Relaxed structures from a DFT study of interstitial F at the 1/2⟨111⟩ 71° mixed dislocation in W (Im-3m)

They can include metastable forms and reference structures, such as a clean host or a free molecule. Learned potentials proposed many of the starting structures, and made any amorphous part.

The defect in the dipole's cell (FW609), relaxed in PBEsol with the first 420 atoms held:
610
Lattice="37.532 0 -0.4553 1.2473 31.2353 0.4388 0 0 8.1959" pbc="T T T"
W 36.922 8.81 -0.157
W 33.022 10.916 -0.154
W 36.726 13.341 -0.213
W 33.29 2.059 -0.055
W 29.279 4.149 -0.1
W 21.42 4.219 -0.142
W 37.208 4.397 -0.07
W 25.363 6.362 -0.116
W 33.159 6.452 -0.11
W 17.566 6.561 -0.118
W 29.231 8.595 -0.12
W 21.526 8.669 -0.101
W 25.385 10.83 -0.106
W 17.797 11.057 -0.054
W 29.192 13.066 -0.135
W 21.614 13.177 -0.065
W 37.399 0.061 0.01
W 13.908 8.953 -0.039
W 6.756 9.249 0.12
W 10.371 11.446 0.058
W 6.653 13.708 0.131
W 2.994 11.273 0.212
W 3.523 6.744 0.343
W 3.838 2.419 0.469
W 7.911 0.322 0.568
W 7.907 4.784 0.565
W 15.943 0.062 0.672
W 20.04 2.066 0.737
W 11.978 2.424 0.666
W 35.546 11.012 0.735
W 35.432 15.554 0.689
W 24.043 4.155 0.781
W 31.907 4.207 0.823
W 16.131 4.413 0.751
W 27.957 6.356 0.797
W 20.171 6.474 0.792
W 35.771 6.537 0.798
W 12.288 6.76 0.789
W 24.091 8.611 0.802
W 31.803 8.641 0.783
W 16.423 8.842 0.838
W 27.934 10.818 0.79
W 20.313 10.959 0.836
W 24.13 13.098 0.822
W 31.718 13.124 0.751
W 35.968 2.169 0.872
W 12.826 11.303 0.92
W 16.62 13.393 0.892
W 20.399 15.504 0.876
W 16.709 17.959 0.935
W 9.076 9.259 1.008
W 9.16 13.718 0.997
W 12.926 15.843 0.955
W 9.161 18.182 1.005
W 5.337 20.39 1.029
W 12.977 20.359 0.983
W 1.452 22.523 1.033
W 16.852 22.491 0.982
W 9.16 22.655 1.008
W 13.052 24.835 1.013
W 5.264 24.85 1.003
W 1.271 26.945 0.972
W 17.036 26.93 1.043
W 9.16 27.111 1.008
W 5.193 29.272 0.968
W 13.122 29.267 1.047
W 5.451 11.428 1.072
W 1.678 13.475 1.123
W 5.385 15.907 1.051
W 1.591 18.018 1.079
W 1.912 8.925 1.174
W 2.36 4.516 1.311
W 6.277 6.861 1.318
W 2.561 0.18 1.399
W 6.558 2.53 1.437
W 10.575 0.283 1.526
W 14.682 2.297 1.61
W 10.719 4.663 1.593
W 34.229 13.221 1.635
W 37.92 15.684 1.569
W 26.66 4.128 1.707
W 18.784 4.309 1.671
W 34.549 4.293 1.742
W 22.768 6.404 1.702
W 30.556 6.389 1.712
W 14.949 6.658 1.708
W 26.66 8.584 1.707
W 18.968 8.748 1.732
W 34.368 8.715 1.682
W 30.483 10.849 1.685
W 22.843 10.88 1.731
W 26.659 13.057 1.709
W 11.452 9.096 1.848
W 15.3 11.17 1.795
W 19.111 13.28 1.779
W 15.421 15.735 1.838
W 7.911 11.514 1.931
W 11.654 13.638 1.864
W 7.902 15.95 1.929
W 11.69 18.141 1.892
W 15.507 20.279 1.878
W 7.886 20.421 1.924
W 4.017 22.598 1.932
W 11.729 22.629 1.912
W 15.649 24.765 1.923
W 7.863 24.883 1.917
W 3.912 27.032 1.891
W 11.777 27.084 1.933
W 7.839 29.327 1.903
W 4.376 9.074 2.019
W 4.16 13.613 1.998
W 4.102 18.114 1.963
W 15.78 29.173 1.978
W 0.517 11.131 2.072
W 0.861 6.637 2.158
W 5.245 0.282 2.342
W 1.129 2.289 2.257
W 5.096 4.655 2.27
W 9.261 2.533 2.429
W 13.256 0.18 2.469
W 17.369 2.176 2.541
W 9.531 6.867 2.54
W 36.726 13.341 2.519
W 36.627 17.897 2.471
W 29.279 4.149 2.632
W 21.42 4.219 2.59
W 13.451 4.529 2.555
W 25.363 6.362 2.616
W 33.159 6.452 2.622
W 17.566 6.561 2.614
W 29.231 8.595 2.612
W 21.526 8.669 2.631
W 36.922 8.81 2.575
W 25.385 10.83 2.626
W 33.022 10.916 2.578
W 29.192 13.066 2.597
W 37.399 0.061 2.742
W 33.29 2.059 2.677
W 37.208 4.397 2.662
W 13.908 8.953 2.693
W 17.797 11.057 2.678
W 21.614 13.177 2.667
W 14.137 13.515 2.74
W 17.91 15.619 2.723
W 10.371 11.446 2.79
W 10.42 15.925 2.807
W 14.206 18.062 2.78
W 6.628 18.173 2.849
W 10.435 20.409 2.82
W 6.588 22.644 2.835
W 14.294 22.57 2.815
W 2.66 24.786 2.824
W 10.456 24.877 2.831
W 6.541 27.09 2.815
W 2.529 29.18 2.769
W 10.478 29.326 2.844
W 6.756 9.249 2.852
W 2.994 11.273 2.944
W 6.653 13.708 2.863
W 2.88 15.809 2.904
W 2.798 20.323 2.869
W 14.401 27.02 2.856
W 3.523 6.744 3.075
W 3.838 2.419 3.201
W 7.911 0.322 3.3
W 7.907 4.784 3.297
W 15.943 0.062 3.404
W 11.978 2.424 3.398
W 35.432 15.554 3.421
W 20.04 2.066 3.469
W 24.043 4.155 3.513
W 16.131 4.413 3.483
W 27.957 6.356 3.529
W 20.171 6.474 3.524
W 35.771 6.537 3.53
W 12.288 6.76 3.521
W 24.091 8.611 3.534
W 31.803 8.641 3.515
W 27.934 10.818 3.522
W 35.546 11.012 3.467
W 31.718 13.124 3.483
W 35.968 2.169 3.604
W 31.907 4.207 3.555
W 16.423 8.842 3.57
W 20.313 10.959 3.568
W 24.13 13.098 3.554
W 16.62 13.393 3.624
W 20.399 15.504 3.608
W 9.076 9.259 3.741
W 12.826 11.303 3.652
W 9.16 13.718 3.729
W 12.926 15.843 3.687
W 16.709 17.959 3.667
W 9.161 18.182 3.737
W 12.977 20.359 3.715
W 16.852 22.491 3.714
W 9.16 22.655 3.74
W 13.052 24.835 3.745
W 5.264 24.85 3.735
W 1.271 26.945 3.704
W 9.16 27.111 3.74
W 5.193 29.272 3.7
W 5.451 11.428 3.804
W 5.385 15.907 3.783
W 1.591 18.018 3.811
W 5.337 20.39 3.761
W 1.452 22.523 3.765
W 17.036 26.93 3.775
W 13.122 29.267 3.779
W 1.912 8.925 3.906
W 1.678 13.475 3.855
W 2.36 4.516 4.043
W 6.277 6.861 4.05
W 2.561 0.18 4.131
W 6.558 2.53 4.169
W 10.576 0.283 4.258
W 14.682 2.297 4.342
W 10.719 4.663 4.325
W 37.92 15.684 4.301
W 26.66 4.128 4.439
W 18.784 4.309 4.403
W 22.768 6.404 4.434
W 30.556 6.389 4.444
W 14.949 6.658 4.44
W 26.66 8.584 4.439
W 34.368 8.715 4.414
W 30.483 10.849 4.417
W 26.659 13.057 4.441
W 34.229 13.221 4.367
W 34.549 4.293 4.474
W 18.968 8.748 4.464
W 22.843 10.88 4.463
W 15.3 11.17 4.526
W 19.111 13.28 4.511
W 11.452 9.096 4.58
W 11.655 13.638 4.596
W 15.421 15.735 4.57
W 11.69 18.141 4.624
W 15.507 20.279 4.61
W 11.729 22.629 4.644
W 7.863 24.883 4.649
W 3.912 27.032 4.623
W 7.839 29.327 4.635
W 7.911 11.514 4.663
W 4.16 13.613 4.73
W 7.902 15.95 4.661
W 4.102 18.114 4.695
W 7.886 20.421 4.656
W 4.017 22.598 4.664
W 15.649 24.765 4.655
W 11.777 27.084 4.665
W 15.78 29.173 4.71
W 4.376 9.074 4.751
W 0.517 11.131 4.804
W 0.861 6.637 4.89
W 1.129 2.289 4.989
W 5.096 4.655 5.002
W 5.245 0.282 5.074
W 13.256 0.18 5.201
W 9.261 2.533 5.161
W 36.627 17.897 5.203
W 17.369 2.176 5.273
W 21.42 4.219 5.322
W 13.451 4.529 5.287
W 25.363 6.362 5.348
W 17.566 6.561 5.346
W 9.53 6.866 5.272
W 29.231 8.595 5.344
W 36.922 8.81 5.307
W 33.022 10.916 5.31
W 29.192 13.066 5.329
W 36.726 13.341 5.251
W 33.29 2.059 5.409
W 29.279 4.149 5.364
W 37.207 4.397 5.394
W 33.159 6.452 5.354
W 21.526 8.669 5.363
W 13.908 8.953 5.425
W 25.385 10.83 5.358
W 17.797 11.057 5.41
W 21.614 13.177 5.399
W 37.399 0.061 5.474
W 10.371 11.446 5.522
W 14.137 13.515 5.472
W 17.91 15.619 5.455
W 10.42 15.925 5.539
W 14.206 18.062 5.511
W 14.294 22.57 5.547
W 6.541 27.09 5.547
W 2.529 29.18 5.501
W 6.756 9.249 5.584
W 6.653 13.708 5.595
W 2.88 15.809 5.636
W 6.628 18.173 5.581
W 2.798 20.323 5.601
W 10.435 20.409 5.552
W 6.588 22.644 5.567
W 2.66 24.786 5.556
W 10.456 24.877 5.563
W 14.401 27.02 5.588
W 10.478 29.326 5.576
W 2.994 11.273 5.676
W 3.523 6.744 5.807
W 3.838 2.419 5.933
W 7.911 0.322 6.032
W 7.907 4.784 6.029
W 15.943 0.062 6.136
W 11.978 2.424 6.13
W 20.04 2.066 6.201
W 24.043 4.155 6.245
W 16.131 4.413 6.215
W 31.803 8.641 6.246
W 35.546 11.012 6.199
W 31.718 13.124 6.215
W 35.432 15.554 6.153
W 35.968 2.169 6.336
W 31.907 4.207 6.287
W 27.957 6.356 6.261
W 20.171 6.474 6.256
W 35.771 6.537 6.262
W 12.288 6.76 6.253
W 24.091 8.611 6.266
W 16.423 8.842 6.302
W 27.934 10.818 6.254
W 20.313 10.959 6.3
W 24.13 13.098 6.286
W 20.399 15.504 6.34
W 12.826 11.303 6.384
W 16.62 13.393 6.356
W 12.926 15.843 6.419
W 16.709 17.959 6.399
W 12.977 20.359 6.447
W 16.852 22.491 6.446
W 1.271 26.945 6.436
W 5.193 29.272 6.432
W 9.076 9.26 6.472
W 5.451 11.428 6.536
W 9.16 13.718 6.46
W 5.385 15.907 6.515
W 1.591 18.018 6.543
W 9.161 18.182 6.469
W 5.337 20.39 6.493
W 1.452 22.523 6.497
W 9.16 22.655 6.472
W 13.052 24.835 6.477
W 5.264 24.85 6.467
W 17.036 26.93 6.507
W 9.16 27.111 6.472
W 13.122 29.267 6.511
W 1.912 8.925 6.638
W 1.678 13.475 6.587
W 2.36 4.516 6.775
W 6.277 6.861 6.782
W 2.561 0.18 6.863
W 6.558 2.53 6.901
W 10.575 0.283 6.99
W 37.92 15.684 7.033
W 14.682 2.297 7.074
W 18.784 4.309 7.135
W 10.719 4.663 7.057
W 34.368 8.715 7.146
W 30.483 10.849 7.149
W 34.229 13.221 7.099
W 26.66 4.128 7.171
W 34.549 4.293 7.206
W 22.768 6.404 7.166
W 30.556 6.389 7.176
W 14.949 6.658 7.172
W 26.66 8.584 7.171
W 18.968 8.748 7.196
W 22.843 10.88 7.195
W 26.659 13.057 7.173
W 19.111 13.28 7.243
W 11.452 9.096 7.312
W 15.3 11.17 7.259
W 11.654 13.638 7.328
W 15.421 15.735 7.302
W 15.507 20.279 7.342
W 7.911 11.514 7.395
W 7.902 15.95 7.393
W 4.102 18.114 7.427
W 11.69 18.141 7.356
W 7.886 20.421 7.388
W 4.017 22.598 7.396
W 11.729 22.629 7.376
W 15.649 24.765 7.387
W 7.863 24.883 7.381
W 3.912 27.032 7.355
W 11.777 27.084 7.397
W 15.78 29.173 7.442
W 7.839 29.327 7.367
W 4.376 9.074 7.483
W 0.517 11.131 7.536
W 4.16 13.613 7.462
W 0.861 6.637 7.622
W 1.129 2.289 7.721
W 5.096 4.655 7.734
W 5.245 0.282 7.806
W 13.256 0.18 7.933
W 9.261 2.532 7.893
W 36.627 17.897 7.935
W 17.369 2.176 8.005
W 13.451 4.529 8.019
W 9.531 6.866 8.004
W 14.137 13.515 8.204
W 17.91 15.619 8.187
W 14.206 18.062 8.244
W 2.529 29.18 8.234
W 10.42 15.925 8.271
W 6.628 18.173 8.313
W 2.798 20.323 8.333
W 10.435 20.409 8.284
W 6.588 22.644 8.299
W 14.294 22.57 8.279
W 2.66 24.786 8.288
W 10.456 24.877 8.295
W 14.401 27.02 8.32
W 6.541 27.09 8.279
W 10.478 29.326 8.308
W 2.88 15.809 8.368
W 25.342 1.911 -0.131
W 26.089 24.306 0.036
W 22.343 26.72 0.149
W 22.562 31.063 0.242
W 26.549 28.702 0.269
W 30.577 30.96 0.37
W 30.764 26.587 0.456
W 34.701 28.959 0.459
W 35.312 20.104 0.641
W 34.986 24.602 0.56
W 31.663 17.622 0.716
W 31.474 22.151 0.68
W 27.98 1.912 0.811
W 27.919 15.286 0.785
W 27.913 19.71 0.78
W 24.164 17.598 0.852
W 20.514 20.066 0.921
W 24.347 22.132 0.879
W 20.84 24.581 0.999
W 25.081 26.585 1.092
W 21.127 28.951 1.1
W 25.245 30.953 1.185
W 29.264 28.704 1.28
W 33.262 31.064 1.318
W 29.867 24.296 1.427
W 33.487 26.732 1.41
W 37.389 29.074 1.388
W 37.81 20.224 1.523
W 33.932 22.307 1.538
W 37.589 24.702 1.461
W 34.145 17.76 1.592
W 30.375 19.805 1.642
W 22.699 1.972 1.664
W 30.626 1.969 1.748
W 30.436 15.329 1.663
W 26.66 17.516 1.717
W 26.716 21.913 1.723
F 27.693 24.473 1.653
W 22.893 15.394 1.758
W 19.199 17.844 1.822
W 22.987 19.932 1.798
W 19.386 22.393 1.876
W 23.456 24.472 1.915
W 19.675 26.832 1.959
W 23.831 28.821 2.039
W 19.874 31.181 2.041
W 27.91 30.916 2.144
W 27.977 26.537 2.188
W 36.157 26.847 2.333
W 31.992 28.825 2.252
W 35.956 31.181 2.251
W 36.442 22.426 2.418
W 32.379 24.488 2.388
W 32.94 15.428 2.542
W 32.833 19.961 2.5
W 25.341 1.912 2.601
W 25.4 15.312 2.639
W 29.168 17.525 2.584
W 29.087 21.953 2.585
W 21.681 17.721 2.705
W 25.447 19.789 2.658
W 18.02 20.18 2.769
W 21.89 22.28 2.757
W 18.243 24.678 2.832
W 25.953 24.305 2.892
W 22.341 26.719 2.882
W 18.446 29.067 2.903
W 26.567 28.696 3.007
W 22.562 31.062 2.974
W 30.575 30.956 3.102
W 30.761 26.591 3.197
W 34.701 28.958 3.192
W 34.986 24.603 3.295
W 31.663 17.623 3.448
W 35.309 20.105 3.374
W 31.466 22.158 3.417
W 27.979 1.91 3.544
W 27.919 15.287 3.517
W 27.911 19.71 3.522
W 24.163 17.596 3.584
W 24.342 22.133 3.621
W 20.513 20.064 3.654
W 20.841 24.581 3.734
W 25.058 26.587 3.831
W 21.126 28.952 3.831
W 25.242 30.96 3.916
W 29.28 28.709 4.021
W 33.261 31.063 4.049
W 33.481 26.732 4.145
W 37.388 29.074 4.12
W 29.687 24.341 4.196
W 37.589 24.702 4.194
W 34.144 17.761 4.324
W 37.81 20.224 4.255
W 33.925 22.31 4.271
W 22.699 1.971 4.397
W 30.436 15.329 4.395
W 26.659 17.518 4.449
W 30.376 19.806 4.375
W 26.746 21.981 4.433
W 30.625 1.968 4.479
W 22.894 15.395 4.49
W 22.986 19.928 4.53
W 19.199 17.844 4.554
W 19.389 22.393 4.609
W 23.449 24.475 4.663
W 19.677 26.832 4.692
W 23.833 28.823 4.77
W 19.874 31.181 4.773
W 27.928 26.423 4.873
W 27.908 30.91 4.873
W 31.994 28.83 4.986
W 35.956 31.181 4.982
W 36.44 22.425 5.149
W 32.336 24.495 5.116
W 36.155 26.848 5.066
W 32.833 19.963 5.232
W 25.343 1.912 5.333
W 32.941 15.428 5.273
W 29.168 17.527 5.316
W 29.073 21.983 5.323
W 25.4 15.311 5.372
W 21.682 17.722 5.439
W 25.444 19.793 5.389
W 18.019 20.18 5.501
W 21.897 22.282 5.492
W 26.21 24.361 5.58
W 18.246 24.679 5.563
W 22.342 26.722 5.614
W 18.447 29.067 5.635
W 26.553 28.701 5.737
W 22.561 31.062 5.706
W 30.576 30.957 5.839
W 30.757 26.597 5.928
W 34.7 28.958 5.924
W 34.982 24.604 6.022
W 35.31 20.105 6.105
W 31.458 22.167 6.15
W 27.918 15.288 6.249
W 31.662 17.624 6.18
W 27.909 19.723 6.247
W 27.978 1.911 6.274
W 24.165 17.598 6.315
W 24.36 22.146 6.344
W 20.513 20.067 6.386
W 20.84 24.583 6.468
W 25.069 26.588 6.556
W 21.128 28.952 6.564
W 25.244 30.956 6.647
W 29.261 28.699 6.74
W 33.263 31.063 6.781
W 29.606 24.373 6.889
W 37.589 24.702 6.925
W 33.482 26.731 6.874
W 37.388 29.074 6.852
W 37.81 20.224 6.988
W 33.924 22.31 7
W 22.699 1.972 7.129
W 30.436 15.329 7.126
W 34.144 17.761 7.055
W 30.375 19.81 7.106
W 30.625 1.967 7.212
W 22.893 15.394 7.223
W 26.66 17.518 7.18
W 26.749 21.969 7.173
W 19.199 17.844 7.286
W 22.988 19.933 7.26
W 19.388 22.392 7.34
W 23.478 24.479 7.372
W 19.677 26.834 7.423
W 23.832 28.821 7.504
W 19.874 31.181 7.505
W 27.903 26.467 7.569
W 27.91 30.912 7.609
W 31.99 28.829 7.717
W 35.956 31.181 7.715
W 32.364 24.491 7.831
W 36.156 26.847 7.797
W 36.44 22.426 7.88
W 32.94 15.428 8.005
W 29.169 17.527 8.046
W 32.836 19.958 7.963
W 25.4 15.312 8.103
W 25.443 19.785 8.117
W 29.076 21.985 8.062
W 21.682 17.722 8.169
W 18.02 20.179 8.233
W 21.896 22.285 8.221
W 18.246 24.678 8.296
W 18.447 29.067 8.367
